Relaxed structures from a DFT study of a free-standing (001) film of 4 cation layers cut from tetragonal (P42/nmc) ZrO2; indexed on a 3.6 × 3.6 × 5.2 Å cell, with 2 H2O taken up on each face per 26 Å² cell

They can include metastable forms, forms that only their symmetry keeps from distorting, and reference structures, such as a clean host or a free molecule. Many lattices were held, and may come from another functional. Learned potentials proposed many of the starting structures, and made any amorphous part.

A film (8 H, 20 O and 8 Zr atoms), relaxed in r2SCAN+rVV10:
36
Lattice="5.0837 0 0 0 5.0837 0 0 0 25.8" pbc="T T F"
H 1.2 3.793 7.024
H 3.743 3.871 7.025
H 0.094 0.286 7.723
H 2.636 2.291 7.722
O 1.6 3.492 7.844
O 4.142 4.17 7.846
O 0.804 0.935 7.955
O 3.346 1.643 7.954
Zr 2.464 0.053 9.08
Zr 5.006 2.525 9.08
O 3.949 1.175 10.346
O 1.407 1.403 10.347
O 3.55 3.727 10.3
O 1.008 3.935 10.298
Zr 5.043 0.014 11.631
Zr 2.502 2.562 11.631
O 1.011 1.288 12.901
O 3.553 1.287 12.9
O 1.443 3.83 12.899
O 3.985 3.83 12.902
Zr 2.501 0.014 14.171
Zr 5.044 2.561 14.171
O 1.407 1.176 15.455
O 3.949 1.402 15.454
O 1.009 3.728 15.501
O 3.551 3.935 15.503
Zr 5.006 0.053 16.721
Zr 2.465 2.525 16.722
O 3.347 0.936 17.846
O 0.805 1.643 17.846
O 4.142 3.492 17.956
O 1.6 4.171 17.954
H 2.636 0.286 18.076
H 0.095 2.292 18.077
H 3.743 3.793 18.776
H 1.201 3.871 18.775

A film (8 H, 20 O and 8 Zr atoms), relaxed in r2SCAN+rVV10:
36
Lattice="5.0837 0 0 0 5.0837 0 0 0 26.8" pbc="T T F"
H 1.269 3.935 7.014
H 3.559 1.195 7.348
O 0.366 3.762 7.304
H 5.018 4.643 7.498
O 4.096 0.874 8.079
O 1.585 1.489 8.376
H 2.616 2.746 8.5
O 3.252 3.495 8.651
Zr 0.082 2.464 9.243
Zr 2.583 0.191 9.594
O 0.768 4.211 10.044
O 3.879 1.534 10.629
O 1.323 1.471 10.936
O 3.326 4.211 11.364
Zr 0.053 0.111 11.916
Zr 2.623 2.504 12.239
O 0.802 3.519 12.776
O 3.891 1.139 13.26
O 1.349 1.139 13.539
O 3.344 3.519 14.024
Zr 0.082 2.505 14.561
Zr 2.595 0.111 14.883
O 0.784 4.211 15.436
O 3.866 1.471 15.863
O 1.338 1.534 16.17
O 3.311 4.211 16.755
Zr 0.042 0.191 17.205
Zr 2.624 2.464 17.556
O 0.711 3.496 18.148
H 0.075 2.746 18.3
O 4.127 1.49 18.423
O 1.555 0.874 18.72
H 2.477 4.643 19.302
H 1.018 1.196 19.452
O 2.909 3.762 19.496
H 3.812 3.934 19.786

A film (8 H, 20 O and 8 Zr atoms), relaxed in r2SCAN+rVV10:
36
Lattice="5.0837 0 0 0 5.0837 0 0 0 26" pbc="T T F"
H 3.804 1.148 6.996
H 1.147 3.724 7.12
H 4.905 0.034 7.662
O 4.155 0.791 7.818
O 0.771 4.143 7.899
O 1.566 1.564 8.231
H 2.654 2.663 8.165
O 3.366 3.375 8.178
Zr 2.439 0.008 9.221
Zr 0.018 2.49 9.264
O 3.649 1.307 10.337
O 1.384 3.703 10.381
O 3.931 3.825 10.633
O 1.111 1.184 10.669
Zr 2.547 2.505 11.77
Zr 5.06 5.01 11.828
O 3.99 1.277 12.965
O 1.092 3.72 12.97
O 1.461 1.236 13.188
O 3.626 3.773 13.159
Zr 0.004 2.487 14.346
Zr 2.547 5.05 14.351
O 3.626 1.144 15.607
O 1.423 3.878 15.57
O 3.998 3.644 15.687
O 1.055 1.356 15.754
Zr 2.51 2.55 16.891
Zr 5.051 5.017 16.909
O 0.863 3.438 18.012
O 3.382 4.153 18.036
O 4.18 1.596 18.087
O 1.648 0.915 18.186
H 0.152 2.776 18.209
H 2.675 4.792 18.302
H 3.78 1.311 18.914
H 1.255 1.229 19.004

A film (8 H, 20 O and 8 Zr atoms), relaxed in r2SCAN+rVV10:
36
Lattice="5.0837 0 0 0 5.0837 0 0 0 25.8" pbc="T T F"
H 1.288 1.236 7.02
H 3.83 1.318 7.02
H 2.395 2.815 7.722
H 4.937 4.824 7.723
O 0.888 0.938 7.842
O 3.43 1.617 7.841
O 1.686 3.465 7.954
O 4.228 4.173 7.954
Zr 0.026 2.585 9.077
Zr 2.568 5.054 9.077
O 4.027 1.174 10.291
O 1.485 1.381 10.291
O 3.626 3.708 10.351
O 1.085 3.931 10.351
Zr 5.07 0.015 11.628
Zr 2.528 2.54 11.628
O 1.045 1.284 12.883
O 3.587 1.271 12.883
O 1.485 3.813 12.915
O 4.026 3.826 12.916
Zr 0.001 2.557 14.171
Zr 2.542 5.082 14.171
O 1.443 1.167 15.448
O 3.985 1.391 15.448
O 1.044 3.717 15.508
O 3.586 3.924 15.509
Zr 5.043 0.044 16.722
Zr 2.502 2.514 16.722
O 3.384 0.925 17.845
O 0.841 1.634 17.845
O 4.181 3.482 17.959
O 1.639 4.161 17.957
H 2.674 0.275 18.076
H 0.132 2.284 18.077
H 3.781 3.781 18.78
H 1.24 3.863 18.779

A film (8 H, 20 O and 8 Zr atoms), relaxed in r2SCAN+rVV10:
36
Lattice="5.0837 0 0 0 5.0837 0 0 0 27.1" pbc="T T F"
H 1.272 3.92 6.98
H 3.561 1.186 7.323
O 0.369 3.749 7.269
H 5.023 4.629 7.466
O 4.1 0.863 8.052
O 1.589 1.477 8.334
H 2.62 2.734 8.465
O 3.254 3.483 8.622
Zr 0.088 2.449 9.21
Zr 2.585 0.181 9.561
O 0.765 4.203 10.009
O 3.881 1.525 10.608
O 1.321 1.466 10.884
O 3.315 4.208 11.334
Zr 0.058 0.101 11.877
Zr 2.622 2.492 12.205
O 0.785 3.492 12.727
O 3.891 1.115 13.259
O 1.343 1.107 13.462
O 3.322 3.492 13.977
Zr 0.085 2.484 14.505
Zr 2.616 0.117 14.845
O 0.761 4.221 15.368
O 3.892 1.484 15.91
O 1.356 1.55 16.039
O 3.263 4.187 16.635
Zr 0.073 0.168 17.072
Zr 2.603 2.475 17.558
O 0.61 3.346 17.916
O 1.441 0.825 18.539
O 3.959 1.204 18.539
H 0.219 3.079 18.759
H 1.911 0.055 18.924
H 3.641 0.506 19.139
O 3.007 3.728 19.259
H 2.995 3.3 20.12
